Relaxed structures from a DFT study of BMe3 adsorbed on fluorinated monoclinic HfO2(-111), with 18.3 F per nm²

They can include metastable forms and reference structures, such as a clean host or a free molecule. Learned potentials proposed many of the starting structures, and made any amorphous part.

A slab (BC3F48H9Hf36O48), relaxed in r2SCAN+rVV10 with the first 48 atoms held:
145
Lattice="11.8704 0 0 -4.9449 11.0328 0 0 0 32" pbc="T T F"
F 9.338 1.95 5.002
F 3.736 5.632 5
F -1.868 9.308 5
F 0.893 5.012 5.549
F 6.496 1.331 5.55
F 7.156 8.689 5.55
F 2.478 2.905 5.79
F 8.741 6.584 5.793
F 3.136 10.257 5.793
F -0.059 2.375 5.91
F 6.208 6.051 5.912
F 0.603 9.726 5.913
F 7.902 3.656 6.112
F 2.297 7.333 6.113
F -3.308 11.009 6.113
F 10.588 0.273 6.436
F 4.982 3.952 6.436
F -0.624 7.63 6.437
O 4.238 0.622 6.831
Hf 9.644 2.478 6.787
O -1.368 4.301 6.831
Hf 4.039 6.155 6.787
O 4.898 7.978 6.832
Hf -1.566 9.832 6.787
Hf 6.326 0.195 7.047
Hf 0.721 3.875 7.045
Hf 6.986 7.552 7.046
Hf 3.796 2.488 7.232
Hf -1.809 6.166 7.234
Hf 4.457 9.844 7.234
F 8.348 0.873 7.5
F 2.743 4.551 7.499
F -2.862 8.229 7.502
Hf 0.484 0.349 7.714
Hf 6.749 4.027 7.713
Hf 1.143 7.705 7.713
F 1.806 2.053 7.871
O 5.873 2.157 7.941
F 8.072 5.729 7.873
O 0.267 5.835 7.941
F 2.467 9.407 7.875
O 6.533 9.512 7.942
O -0.677 2.062 8.205
O 5.588 5.74 8.205
O -0.017 9.419 8.206
O 8.494 3.226 8.455
O 2.889 6.904 8.455
O -2.716 10.583 8.455
O 3.811 2.913 9.17
O -1.794 6.591 9.171
O 4.473 10.267 9.174
O 6.603 0.204 9.483
O 0.995 3.879 9.477
O 7.261 7.557 9.48
O 0.211 0.251 9.816
O 6.477 3.927 9.816
O 0.87 7.606 9.815
Hf 5.501 1.973 10.089
Hf -0.101 5.65 10.088
Hf 6.165 9.326 10.091
O 4.211 0.419 10.268
Hf -0.293 2.311 10.297
O -1.396 4.097 10.267
Hf 5.972 5.988 10.296
O 4.872 7.774 10.271
Hf 0.369 9.666 10.298
O 9.63 1.683 10.536
Hf 8.531 3.471 10.511
O 4.025 5.362 10.533
Hf 2.924 7.147 10.513
O -1.578 9.039 10.537
Hf -2.68 10.826 10.515
Hf 8.345 0.127 10.718
Hf 2.737 3.81 10.715
Hf -2.866 7.486 10.716
O 1.76 1.853 10.986
O 8.025 5.528 10.986
O 2.421 9.203 10.988
O 7.244 1.902 11.341
O 1.637 5.581 11.33
O -3.964 9.257 11.333
O 4.43 2.868 11.636
O -1.174 6.538 11.639
O 5.094 10.216 11.645
O -0.261 2.562 12.35
O 5.998 6.222 12.352
O 0.401 9.911 12.351
O 2.653 0.053 12.607
O 8.91 3.724 12.606
O 3.309 7.399 12.608
O 3.03 10.968 12.849
F 0.172 0.06 12.921
O 2.365 3.625 12.856
F 6.433 3.728 12.937
O -3.239 7.294 12.855
F 0.829 7.403 12.94
Hf 1.49 1.761 13.084
Hf 7.753 5.436 13.084
Hf 2.151 9.111 13.089
F 5.485 1.221 13.302
F -0.111 4.893 13.32
F 6.159 8.558 13.305
Hf 4.442 3.284 13.576
Hf -1.162 6.957 13.576
Hf 5.115 10.636 13.581
Hf 7.522 1.901 13.727
Hf 1.914 5.578 13.767
Hf -3.687 9.252 13.765
O 9.608 1.472 13.939
Hf -1.414 3.298 14.036
O 4.002 5.152 13.976
Hf 4.854 6.976 14.035
O -1.594 8.828 13.954
Hf -0.748 10.656 14.036
F 3.243 1.834 14.381
F -2.356 5.495 14.378
F 3.917 9.179 14.375
F 0.33 2.113 14.689
F 6.602 5.8 14.692
F 0.989 9.466 14.69
F 8.317 3.363 14.907
F 2.71 7.067 14.912
F -2.868 10.73 14.913
F 5.77 2.865 15.01
F 0.168 6.54 15.016
F 6.502 10.191 14.979
F 7.321 0.73 15.205
F 8.044 8.088 15.249
F 1.746 4.428 15.256
F 4.525 0.17 15.813
F -1.103 3.809 15.826
F 5.178 7.519 15.815
H 9.84 1.109 16.733
H 4.82 10.343 16.752
H 2.506 9.202 17.116
C 9.466 0.229 17.265
B 7.939 0.301 17.639
H 6.262 1.754 17.696
H 1.099 10.127 17.701
H 7.851 2.555 17.751
C 2.18 10.001 17.788
C 7.291 1.668 18.055
H 10.031 0.219 18.208
H 2.37 9.623 18.803
H 7.221 1.693 19.151

A slab (BC3F48H9Hf36O48), relaxed in r2SCAN+rVV10 with the first 48 atoms held:
145
Lattice="11.8704 0 0 -4.9449 11.0328 0 0 0 32" pbc="T T F"
F 9.338 1.95 5.002
F 3.736 5.632 5
F -1.868 9.308 5
F 0.893 5.012 5.549
F 6.496 1.331 5.55
F 7.156 8.689 5.55
F 2.478 2.905 5.79
F 8.741 6.584 5.793
F 3.136 10.257 5.793
F -0.059 2.375 5.91
F 6.208 6.051 5.912
F 0.603 9.726 5.913
F 7.902 3.656 6.112
F 2.297 7.333 6.113
F -3.308 11.009 6.113
F 10.588 0.273 6.436
F 4.982 3.952 6.436
F -0.624 7.63 6.437
O 4.238 0.622 6.831
Hf 9.644 2.478 6.787
O -1.368 4.301 6.831
Hf 4.039 6.155 6.787
O 4.898 7.978 6.832
Hf -1.566 9.832 6.787
Hf 6.326 0.195 7.047
Hf 0.721 3.875 7.045
Hf 6.986 7.552 7.046
Hf 3.796 2.488 7.232
Hf -1.809 6.166 7.234
Hf 4.457 9.844 7.234
F 8.348 0.873 7.5
F 2.743 4.551 7.499
F -2.862 8.229 7.502
Hf 0.484 0.349 7.714
Hf 6.749 4.027 7.713
Hf 1.143 7.705 7.713
F 1.806 2.053 7.871
O 5.873 2.157 7.941
F 8.072 5.729 7.873
O 0.267 5.835 7.941
F 2.467 9.407 7.875
O 6.533 9.512 7.942
O -0.677 2.062 8.205
O 5.588 5.74 8.205
O -0.017 9.419 8.206
O 8.494 3.226 8.455
O 2.889 6.904 8.455
O -2.716 10.583 8.455
O 3.811 2.914 9.169
O -1.794 6.591 9.174
O 4.472 10.268 9.172
O 6.602 0.202 9.478
O 0.995 3.881 9.477
O 7.262 7.557 9.482
O 0.211 0.25 9.816
O 6.477 3.929 9.815
O 0.871 7.606 9.816
Hf 5.504 1.972 10.088
Hf -0.102 5.65 10.09
Hf 6.164 9.327 10.091
O 4.21 0.419 10.264
Hf -0.293 2.311 10.296
O -1.394 4.097 10.271
Hf 5.974 5.988 10.299
O 4.872 7.774 10.271
Hf 0.368 9.667 10.296
O 9.631 1.684 10.534
Hf 8.529 3.47 10.514
O 4.027 5.362 10.536
Hf 2.925 7.148 10.513
O -1.579 9.039 10.537
Hf -2.68 10.826 10.513
Hf 8.343 0.132 10.717
Hf 2.738 3.808 10.713
Hf -2.868 7.485 10.72
O 1.758 1.853 10.984
O 8.027 5.527 10.99
O 2.422 9.206 10.988
O 7.244 1.903 11.331
O 1.639 5.58 11.332
O -3.965 9.257 11.336
O 4.432 2.862 11.636
O -1.175 6.539 11.644
O 5.093 10.22 11.64
O 0.402 9.918 12.349
O -0.267 2.544 12.352
O 6.004 6.227 12.354
O 2.656 0.061 12.603
O 8.918 3.723 12.607
O 3.311 7.403 12.608
F 0.174 0.046 12.946
O 2.367 3.619 12.851
F 6.436 3.724 12.941
O -3.241 7.292 12.86
F 0.829 7.413 12.924
O 3.028 10.978 12.859
Hf 1.49 1.759 13.084
Hf 7.756 5.431 13.09
Hf 2.151 9.114 13.084
F 5.495 1.218 13.316
F -0.108 4.884 13.306
F 6.152 8.57 13.315
Hf 4.443 3.28 13.574
Hf -1.156 6.96 13.578
Hf 5.105 10.639 13.578
Hf 7.519 1.898 13.769
Hf 1.917 5.574 13.758
Hf -3.692 9.247 13.764
O -1.602 8.831 13.936
O 9.608 1.474 13.976
Hf -1.41 3.298 14.034
O 4.008 5.149 13.962
Hf 4.855 6.975 14.038
Hf -0.752 10.656 14.029
F 3.247 1.829 14.381
F -2.348 5.502 14.379
F 3.908 9.184 14.38
F 0.338 2.122 14.692
F 6.603 5.798 14.695
F 0.987 9.467 14.685
F 8.314 3.389 14.91
F 2.724 7.054 14.91
F -2.886 10.728 14.909
F 5.774 2.862 15.015
F 0.218 6.522 14.987
F 6.432 10.216 15.017
F 1.766 4.415 15.244
F 7.351 0.748 15.258
F 8.007 8.102 15.252
F 4.515 0.154 15.812
F -1.091 3.832 15.817
F 5.17 7.505 15.821
H -1.311 8.668 16.654
H -1.754 6.949 16.94
H 2.204 8.432 17.091
C -1.184 7.806 17.315
H 0.241 5.266 17.526
H 0.999 9.658 17.528
B 0.313 7.501 17.688
C 1.368 8.659 17.764
H 1.807 5.873 18.117
C 0.729 6.05 18.108
H -1.689 8.105 18.245
H 1.825 8.678 18.76
H 0.384 5.907 19.142

A slab (BC3F48H9Hf36O48), relaxed in r2SCAN+rVV10 with the first 48 atoms held:
145
Lattice="11.8704 0 0 -4.9449 11.0328 0 0 0 32" pbc="T T F"
F 9.338 1.95 5.002
F 3.736 5.632 5
F -1.868 9.308 5
F 0.893 5.012 5.549
F 6.496 1.331 5.55
F 7.156 8.689 5.55
F 2.478 2.905 5.79
F 8.741 6.584 5.793
F 3.136 10.257 5.793
F -0.059 2.375 5.91
F 6.208 6.051 5.912
F 0.603 9.726 5.913
F 7.902 3.656 6.112
F 2.297 7.333 6.113
F -3.308 11.009 6.113
F 10.588 0.273 6.436
F 4.982 3.952 6.436
F -0.624 7.63 6.437
O 4.238 0.622 6.831
Hf 9.644 2.478 6.787
O -1.368 4.301 6.831
Hf 4.039 6.155 6.787
O 4.898 7.978 6.832
Hf -1.566 9.832 6.787
Hf 6.326 0.195 7.047
Hf 0.721 3.875 7.045
Hf 6.986 7.552 7.046
Hf 3.796 2.488 7.232
Hf -1.809 6.166 7.234
Hf 4.457 9.844 7.234
F 8.348 0.873 7.5
F 2.743 4.551 7.499
F -2.862 8.229 7.502
Hf 0.484 0.349 7.714
Hf 6.749 4.027 7.713
Hf 1.143 7.705 7.713
F 1.806 2.053 7.871
O 5.873 2.157 7.941
F 8.072 5.729 7.873
O 0.267 5.835 7.941
F 2.467 9.407 7.875
O 6.533 9.512 7.942
O -0.677 2.062 8.205
O 5.588 5.74 8.205
O -0.017 9.419 8.206
O 8.494 3.226 8.455
O 2.889 6.904 8.455
O -2.716 10.583 8.455
O 3.811 2.913 9.173
O -1.794 6.59 9.172
O 4.472 10.27 9.171
O 6.601 0.204 9.479
O 0.997 3.88 9.482
O 7.262 7.556 9.478
O 0.211 0.251 9.816
O 6.476 3.928 9.816
O 0.871 7.605 9.815
Hf 5.503 1.972 10.09
Hf -0.101 5.65 10.09
Hf 6.164 9.326 10.088
O 4.211 0.419 10.272
Hf -0.291 2.311 10.299
O -1.394 4.097 10.27
Hf 5.973 5.989 10.296
O 4.87 7.774 10.262
Hf 0.367 9.666 10.296
O 9.632 1.684 10.536
Hf 8.531 3.47 10.513
O 4.026 5.361 10.536
Hf 2.925 7.148 10.512
O -1.579 9.039 10.533
Hf -2.681 10.825 10.514
Hf 8.344 0.13 10.714
Hf 2.738 3.807 10.72
Hf -2.867 7.487 10.716
O 1.762 1.849 10.989
O 8.028 5.528 10.987
O 2.418 9.208 10.984
O 7.245 1.902 11.334
O 1.64 5.579 11.337
O -3.967 9.257 11.331
O 4.43 2.862 11.646
O -1.173 6.543 11.639
O 5.092 10.216 11.637
O 6.007 6.24 12.347
O -0.261 2.551 12.354
O 0.393 9.899 12.353
O 2.65 0.043 12.608
O 8.913 3.722 12.608
O 3.316 7.416 12.601
F 0.17 0.047 12.941
O 2.365 3.614 12.86
F 6.433 3.736 12.926
O -3.237 7.3 12.858
F 0.833 7.402 12.944
O 3.028 10.973 12.852
Hf 1.49 1.754 13.089
Hf 7.757 5.437 13.083
Hf 2.15 9.113 13.085
F 5.498 1.207 13.306
F -0.116 4.893 13.312
F 6.156 8.572 13.318
Hf 4.449 3.282 13.582
Hf -1.161 6.962 13.577
Hf 5.104 10.635 13.575
Hf 7.525 1.9 13.751
Hf 1.912 5.57 13.759
Hf -3.691 9.254 13.769
O 4.002 5.154 13.934
O 9.615 1.472 13.958
Hf -1.41 3.299 14.04
Hf 4.853 6.979 14.029
O -1.602 8.829 13.976
Hf -0.749 10.654 14.034
F 3.257 1.821 14.376
F -2.357 5.504 14.378
F 3.909 9.181 14.382
F 0.337 2.12 14.694
F 6.595 5.792 14.683
F 0.999 9.478 14.692
F 8.332 3.376 14.91
F 2.715 7.051 14.905
F -2.896 10.744 14.911
F 5.825 2.841 14.988
F 0.163 6.541 15.017
F 6.433 10.218 15.016
F 7.377 0.741 15.241
F 1.731 4.426 15.246
F 8.012 8.104 15.258
F 4.517 0.157 15.816
F -1.095 3.825 15.824
F 5.169 7.493 15.818
H 4.24 4.813 16.605
H 3.693 3.12 16.873
C 4.27 3.955 17.284
H 6.692 5.535 17.261
H 6.185 1.489 17.406
H 7.831 4.186 17.522
B 5.711 3.557 17.775
C 6.867 4.613 17.817
H 3.7 4.275 18.168
C 5.965 2.102 18.291
H 5.089 1.634 18.748
H 7.001 4.893 18.871
H 6.822 2.002 18.959

A slab (BC3F48H9Hf36O48), relaxed in r2SCAN+rVV10 with the first 48 atoms held:
145
Lattice="11.8704 0 0 -4.9449 11.0328 0 0 0 32" pbc="T T F"
F 9.338 1.95 5.002
F 3.736 5.632 5
F -1.868 9.308 5
F 0.893 5.012 5.549
F 6.496 1.331 5.55
F 7.156 8.689 5.55
F 2.478 2.905 5.79
F 8.741 6.584 5.793
F 3.136 10.257 5.793
F -0.059 2.375 5.91
F 6.208 6.051 5.912
F 0.603 9.726 5.913
F 7.902 3.656 6.112
F 2.297 7.333 6.113
F -3.308 11.009 6.113
F 10.588 0.273 6.436
F 4.982 3.952 6.436
F -0.624 7.63 6.437
O 4.238 0.622 6.831
Hf 9.644 2.478 6.787
O -1.368 4.301 6.831
Hf 4.039 6.155 6.787
O 4.898 7.978 6.832
Hf -1.566 9.832 6.787
Hf 6.326 0.195 7.047
Hf 0.721 3.875 7.045
Hf 6.986 7.552 7.046
Hf 3.796 2.488 7.232
Hf -1.809 6.166 7.234
Hf 4.457 9.844 7.234
F 8.348 0.873 7.5
F 2.743 4.551 7.499
F -2.862 8.229 7.502
Hf 0.484 0.349 7.714
Hf 6.749 4.027 7.713
Hf 1.143 7.705 7.713
F 1.806 2.053 7.871
O 5.873 2.157 7.941
F 8.072 5.729 7.873
O 0.267 5.835 7.941
F 2.467 9.407 7.875
O 6.533 9.512 7.942
O -0.677 2.062 8.205
O 5.588 5.74 8.205
O -0.017 9.419 8.206
O 8.494 3.226 8.455
O 2.889 6.904 8.455
O -2.716 10.583 8.455
O 3.812 2.911 9.172
O -1.794 6.591 9.172
O 4.472 10.27 9.172
O 6.601 0.202 9.479
O 0.998 3.882 9.481
O 7.26 7.557 9.479
O 0.21 0.251 9.815
O 6.476 3.929 9.816
O 0.872 7.605 9.815
Hf 5.505 1.971 10.089
Hf -0.104 5.651 10.09
Hf 6.164 9.327 10.089
O 4.212 0.419 10.271
Hf -0.291 2.311 10.297
O -1.394 4.097 10.267
Hf 5.972 5.988 10.298
O 4.869 7.775 10.268
Hf 0.367 9.666 10.297
O 9.633 1.684 10.537
Hf 8.53 3.471 10.514
O 4.024 5.361 10.535
Hf 2.926 7.149 10.511
O -1.58 9.039 10.533
Hf -2.681 10.825 10.514
Hf 8.344 0.131 10.716
Hf 2.74 3.804 10.716
Hf -2.869 7.488 10.717
O 1.761 1.848 10.987
O 8.025 5.53 10.987
O 2.42 9.206 10.987
O 7.246 1.902 11.332
O 1.639 5.58 11.341
O -3.967 9.259 11.331
O 4.434 2.862 11.642
O -1.176 6.545 11.637
O 5.091 10.216 11.639
O -0.259 2.556 12.351
O 6.003 6.238 12.351
O 0.392 9.9 12.352
O 2.65 0.048 12.608
O 8.919 3.731 12.606
O 3.304 7.4 12.607
O 2.37 3.614 12.847
F 0.169 0.049 12.94
F 6.437 3.736 12.923
O -3.241 7.301 12.858
F 0.828 7.407 12.937
O 3.026 10.972 12.855
Hf 1.49 1.757 13.089
Hf 7.755 5.438 13.085
Hf 2.148 9.114 13.084
F 5.497 1.204 13.304
F -0.12 4.899 13.302
F 6.154 8.57 13.32
Hf 4.453 3.281 13.578
Hf -1.164 6.962 13.577
Hf 5.103 10.636 13.576
Hf 1.917 5.58 13.725
Hf 7.522 1.897 13.765
Hf -3.693 9.255 13.769
O 4.002 5.15 13.94
O 9.614 1.474 13.956
Hf -1.408 3.301 14.035
Hf 4.852 6.975 14.037
O -1.604 8.83 13.975
Hf -0.752 10.655 14.036
F 3.255 1.828 14.377
F -2.361 5.51 14.382
F 3.908 9.175 14.377
F 0.327 2.111 14.689
F 6.595 5.791 14.691
F 0.997 9.478 14.692
F 8.336 3.378 14.91
F 2.713 7.039 14.909
F -2.895 10.745 14.911
F 5.832 2.836 14.982
F 0.165 6.543 15.01
F 6.434 10.218 15.016
F 7.381 0.734 15.249
F 1.712 4.407 15.2
F 8.012 8.105 15.257
F 4.516 0.164 15.815
F -1.085 3.839 15.816
F 5.166 7.495 15.823
H 4.241 3.229 16.759
H 4.121 5.023 16.815
H 2.066 1.814 17.043
C 3.828 4.086 17.299
H 0.538 2.578 17.556
B 2.291 3.979 17.623
C 1.62 2.563 17.703
H 0.458 5.233 17.706
H 1.949 6.203 17.787
C 1.489 5.252 18.066
H 4.361 4.093 18.26
H 1.787 2.189 18.723
H 1.419 5.245 19.162
